Relaxed structures: P21/c Bi2O3(11-1) on C2/m Lu2Si2O7(110)

1 cell of Bi2O3(11-1) on 3 of Lu2Si2O7(110), with [101] along [1-1-2]; the film is strained by +4.0% and +2.0% in the plane and −1.7% along its normal. The learned potential PET-MAD placed the film on the substrate, for up to three pairs of terminations. DFT then relaxed up to 6 Å on each side of the interface, with the rest of the substrate held and the rest of the film rigid, and the same atoms of each slab alone.

The interface (40 Bi, 24 Lu, 144 O and 24 Si atoms), relaxed in r2SCAN+rVV10:
232
Lattice="-5.4037 5.4596 0 -8.6944 -5.4596 0 0 0 56" pbc="T T F"
O -9.086 -2.78 7.008
O -9.791 2.679 7.008
O -5.091 2.679 7.008
O -11.341 0.365 7.263
O -6.642 0.365 7.263
O -1.942 0.365 7.263
Lu -12.291 -1.463 7.664
Lu -7.592 -1.463 7.664
Lu -2.893 -1.463 7.664
Si -9.93 -3.809 7.922
Si -10.634 1.651 7.922
Si -5.934 1.651 7.922
O -11.047 -2.828 8.683
O -6.348 -2.828 8.683
O -7.052 2.632 8.683
O -8.972 -4.335 9.172
O -9.676 1.124 9.172
O -4.977 1.124 9.172
O -12.981 -1.112 9.614
O -8.282 -1.112 9.614
O -3.582 -1.112 9.614
Si -13.858 0.084 10.306
Si -9.159 0.084 10.306
Si -4.459 0.084 10.306
Lu -11.536 -2.468 10.773
Lu -6.837 -2.468 10.773
Lu -7.541 2.991 10.773
O -10.401 -0.593 11.099
O -5.702 -0.593 11.099
O -1.002 -0.593 11.099
O -7.546 -4.461 11.302
O -8.251 0.999 11.302
O -3.551 0.999 11.302
O -10.113 -3.196 12.383
O -5.413 -3.196 12.383
O -7.978 -1.536 12.402
O -3.279 -1.536 12.402
O -6.118 2.264 12.383
O -3.983 3.923 12.402
Lu -11.512 0.255 12.82
Lu -6.812 0.255 12.82
Lu -2.113 0.255 12.82
Si -9.185 -2.186 13.268
Si -4.486 -2.186 13.268
Si -5.191 3.274 13.268
O -10.113 -1.054 13.99
O -5.413 -1.054 13.99
O -6.118 4.406 13.99
O -8.458 -3.057 14.43
O -9.162 2.402 14.43
O -4.463 2.402 14.43
O -12.206 0.399 14.87
O -7.507 0.399 14.87
O -2.808 0.398 14.87
Si -7.73 -3.929 15.592
Si -8.434 1.531 15.592
Si -3.735 1.531 15.592
Lu -10.807 -0.91 16.041
Lu -6.108 -0.91 16.041
Lu -6.812 4.549 16.041
O -8.938 -4.578 16.458
O -6.803 -2.919 16.477
O -9.642 0.881 16.458
O -4.943 0.881 16.458
O -7.507 2.541 16.477
O -2.808 2.541 16.477
O -9.408 -1.667 17.625
O -4.709 -1.667 17.625
O -11.973 -0.008 17.643
O -7.274 -0.008 17.643
O -2.574 -0.008 17.643
O -5.413 3.792 17.625
Lu -10.103 -3.676 18.061
Lu -10.807 1.784 18.061
Lu -6.108 1.784 18.061
Si -13.181 -0.657 18.51
Si -8.481 -0.657 18.51
Si -3.782 -0.657 18.51
O -8.704 -4.985 19.231
O -9.408 0.475 19.231
O -4.709 0.475 19.231
O -12.453 -1.529 19.671
O -7.753 -1.529 19.671
O -3.054 -1.529 19.671
O -6.098 -3.533 20.111
O -6.803 1.927 20.111
O -2.103 1.927 20.111
Si -7.026 -2.4 20.833
Si -7.73 3.06 20.833
Si -3.031 3.06 20.833
Lu -10.103 0.618 21.282
Lu -5.404 0.618 21.282
Lu -0.704 0.618 21.282
O -8.233 -3.05 21.699
O -10.798 -1.39 21.718
O -6.098 -1.39 21.718
O -8.938 2.41 21.699
O -4.238 2.41 21.699
O -6.803 4.07 21.718
O -13.321 -0.112 22.635
O -8.738 -0.124 22.816
O -4.037 -0.112 22.825
O -11.197 1.524 22.938
O -6.546 1.517 22.92
O -1.857 1.46 23.082
Lu -5.34 3.354 23.179
Lu -4.651 -2.15 23.356
Lu -9.386 -2.146 23.36
Si -12.388 0.716 23.685
Si -7.773 0.823 23.733
Si -3.185 0.857 23.823
O -11.685 -0.511 24.519
O -8.586 1.983 24.547
O -4.091 2.006 24.539
O -7.845 -3.655 24.56
O -7.118 -0.325 24.707
O -2.748 -0.254 24.977
O -5.651 4.159 25.058
O -9.788 -1.919 25.543
O -5.179 -1.861 25.486
Si -1.507 -0.732 25.874
Si -10.974 -0.838 25.974
Si -6.233 -0.733 26.012
Lu -5.015 2.611 26.46
Lu -8.322 -3.161 26.552
O -10.415 0.539 26.569
O -0.986 0.547 26.747
O -5.592 0.591 26.672
Lu -9.22 2.313 26.665
O -7.175 3.423 26.82
O -12.043 -1.615 26.938
O -7.253 -1.403 27.094
O -4.078 -1.524 28.244
O -7.522 -4.005 28.43
Bi -3.495 0.611 28.468
O -8.794 1.299 28.599
Bi -5.436 5.228 28.667
O -5.011 2.253 28.933
Bi -7.013 -0.021 29.092
O -1.494 1.186 29.292
Bi -10.556 -0.66 29.618
O -8.559 -1.162 30.149
Bi -9.243 2.816 30.053
O -5.918 -1.768 30.222
O -3.707 0.39 30.627
Bi -7.287 -3.181 30.812
O -10.682 1.126 30.781
O -6.232 4.463 30.815
O -7.043 1.339 30.968
Bi -5.179 2.48 31.064
O -11.489 -1.73 31.277
Bi -1.774 0.84 31.531
O -6.945 -2.216 32.791
Bi -7.795 0.305 32.809
Bi -4.527 -1.234 32.972
O -13.064 0.406 33.097
Bi -11.143 -0.84 33.32
O -2.642 -0.143 33.342
O -5.779 0.627 33.374
O -8.682 2.2 33.57
O -9.803 -2.76 34.04
Bi -5.934 4.154 34.17
Bi -7.661 -3.409 34.434
O -3.793 3.509 34.567
O -4.912 -1.46 35.037
O -7.815 0.117 35.231
O -11.004 0.833 35.318
Bi -2.452 1.588 35.284
O -0.505 0.331 35.509
Bi -9.08 1.96 35.658
Bi -5.78 0.418 35.821
O -6.761 2.993 35.884
O -10.691 -2.738 37.116
Bi -11.664 -0.177 37.178
Bi -8.358 -1.715 37.349
O -2.837 -0.079 37.486
O -6.44 -0.588 37.688
Bi -6.3 4.119 37.718
O -9.63 0.127 37.772
O -7.129 -3.76 37.968
O -4.96 2.199 38.438
Bi -4.381 -1.806 38.569
Bi -2.818 1.551 38.832
O -7.645 3.009 38.965
O -8.763 -1.96 39.436
O -11.666 -0.383 39.63
O -0.757 0.333 39.716
Bi -6.304 1.088 39.682
O -4.356 -0.169 39.907
Bi -7.527 -4 40.056
Bi -9.631 -0.082 40.219
O -5.209 -2.966 40.283
O -5.848 2.222 41.514
Bi -1.417 -0.677 41.576
Bi -3.515 3.244 41.747
O -6.689 -0.58 41.884
Bi -4.747 -1.841 42.116
O -10.291 -1.088 42.086
O -13.482 -0.374 42.17
O -2.286 1.2 42.366
O -8.811 1.699 42.836
Bi -8.233 -2.306 42.967
Bi -6.669 1.05 43.23
O -6.092 -2.951 43.363
O -3.92 3 43.834
O -1.419 -0.883 44.028
O -4.608 -0.167 44.114
Bi -10.155 0.588 44.08
O -8.195 -0.662 44.295
Bi -2.698 1.02 44.436
O -9.056 -3.51 44.604
Bi -13.508 -0.467 44.575
Bi -5.371 -1.168 45.945
O -9.62 1.749 45.904
Bi -7.435 2.734 46.115
O -10.454 -1.054 46.252
Bi -8.595 -2.285 46.529
O -5.624 4.145 46.559
O -3.319 -0.862 46.678
O -6.138 0.762 46.685
O -7.275 -4.352 47.069
Bi -3.303 2.528 47.438
O -9.931 -3.551 47.622
Bi -10.427 0.522 47.669
O -8.458 -0.524 48.143
Bi -13.92 -0.055 48.228
O -7.711 2.495 48.175
O -5.455 -1.411 48.35
O -12.075 -1.188 48.627
Bi -6.736 0.524 48.736
Bi -3.495 -0.925 48.849
O -3.979 1.153 48.901

The strained slab of P21/c Bi2O3(11-1) alone (40 Bi and 60 O atoms), relaxed in r2SCAN+rVV10:
100
Lattice="-5.4037 5.4596 0 -8.6944 -5.4596 0 0 0 33.6" pbc="T T F"
O -3.223 -1.384 6.603
Bi -3.678 0.695 6.64
Bi -5.858 4.691 6.763
O -9.205 0.973 6.883
O -1.725 1.168 7.159
Bi -7.38 -0.166 7.285
O -4.904 2.714 7.33
O -12.835 0.269 7.359
Bi -10.854 -0.768 7.841
O -5.953 -2.159 7.874
Bi -9.289 2.711 8.076
O -8.617 -1.309 8.458
O -3.874 0.615 8.81
O -6.482 4.451 8.808
Bi -7.28 -3.425 8.976
O -6.965 1.084 8.957
O -10.828 0.822 9.245
Bi -5.149 2.468 9.386
O -11.653 -1.971 9.591
Bi -1.813 0.918 9.554
O -6.833 -2.218 10.891
Bi -7.786 0.226 10.931
Bi -4.496 -1.257 11.069
O -13.095 0.409 11.21
Bi -11.132 -0.83 11.423
O -2.615 -0.061 11.361
O -5.769 0.637 11.477
O -8.671 2.21 11.673
O -9.792 -2.751 12.143
Bi -5.923 4.164 12.274
Bi -7.65 -3.399 12.537
O -3.783 3.519 12.67
O -4.901 -1.45 13.141
O -7.804 0.127 13.335
O -10.993 0.843 13.421
Bi -2.442 1.598 13.387
O -0.495 0.341 13.612
Bi -9.069 1.97 13.761
Bi -5.769 0.428 13.924
O -6.751 3.003 13.988
O -10.68 -2.728 15.219
Bi -11.653 -0.167 15.281
Bi -8.348 -1.705 15.452
O -2.827 -0.07 15.589
O -6.429 -0.578 15.791
Bi -6.289 4.129 15.821
O -9.62 0.137 15.875
O -7.119 -3.75 16.071
O -4.949 2.209 16.541
Bi -4.371 -1.796 16.672
Bi -2.807 1.56 16.935
O -7.634 3.019 17.068
O -8.752 -1.95 17.539
O -11.655 -0.373 17.733
O -0.746 0.343 17.819
Bi -6.293 1.098 17.785
O -4.346 -0.159 18.01
Bi -7.517 -3.99 18.159
Bi -9.621 -0.072 18.322
O -5.198 -2.957 18.386
O -5.837 2.232 19.617
Bi -1.406 -0.667 19.679
Bi -3.505 3.254 19.851
O -6.678 -0.57 19.987
Bi -4.737 -1.831 20.219
O -10.281 -1.078 20.189
O -13.471 -0.364 20.273
O -2.276 1.21 20.47
O -8.801 1.709 20.94
Bi -8.222 -2.296 21.07
Bi -6.659 1.06 21.333
O -6.082 -2.941 21.466
O -3.91 3.009 21.937
O -1.409 -0.874 22.131
O -4.598 -0.157 22.218
Bi -10.145 0.598 22.183
O -8.185 -0.652 22.398
Bi -2.687 1.03 22.539
O -9.045 -3.5 22.707
Bi -13.498 -0.457 22.678
Bi -5.361 -1.158 24.048
O -9.61 1.759 24.007
Bi -7.425 2.744 24.218
O -10.444 -1.044 24.355
Bi -8.584 -2.275 24.632
O -5.613 4.155 24.662
O -3.308 -0.852 24.781
O -6.128 0.772 24.788
O -7.265 -4.342 25.172
Bi -3.292 2.538 25.541
O -9.92 -3.541 25.725
Bi -10.416 0.532 25.772
O -8.448 -0.514 26.246
Bi -13.91 -0.045 26.331
O -7.7 2.505 26.278
O -5.444 -1.401 26.454
O -12.064 -1.178 26.73
Bi -6.725 0.534 26.839
Bi -3.484 -0.915 26.952
O -3.968 1.163 27.005
